Relaxed crystal structures

ZnGe8S (Imm2), relaxed in r2SCAN:
{"group": "Imm2", "cell": {"a": 3.981, "b": 59.621, "c": 5.632}, "sites": [["Zn", "2a", 0, 0, 0], ["S", "2b", 0, 0.5, 0.7327], ["Zn", "4d", 0, 0.4677, -0.0235], ["S", "4d", 0, 0.031, 0.7275], ["Ge", "4d", 0, 0.0651, -0.0524], ["Ge", "4d", 0, 0.4368, 0.7002], ["Ge", "4d", 0, 0.4017, -0.0781], ["Ge", "4d", 0, 0.0976, 0.6743], ["Ge", "4d", 0, 0.1315, -0.0742], ["Ge", "4d", 0, 0.3679, 0.6772], ["Ge", "4d", 0, 0.3342, -0.0748], ["Ge", "4d", 0, 0.1653, 0.6765], ["Ge", "4d", 0, 0.1992, -0.0748], ["Ge", "4d", 0, 0.3005, 0.6765], ["Ge", "4d", 0, 0.2667, -0.0749], ["Ge", "4d", 0, 0.233, 0.6764]]}

ZnS (P42/mnm), relaxed in HSEsol:
{"group": "P4_2/mnm", "cell": {"a": 6.511, "c": 3.825}, "sites": [["Zn", "4g", 0.3251, 0.6749, 0], ["S", "4f", 0.3128, 0.3128, 0]]}
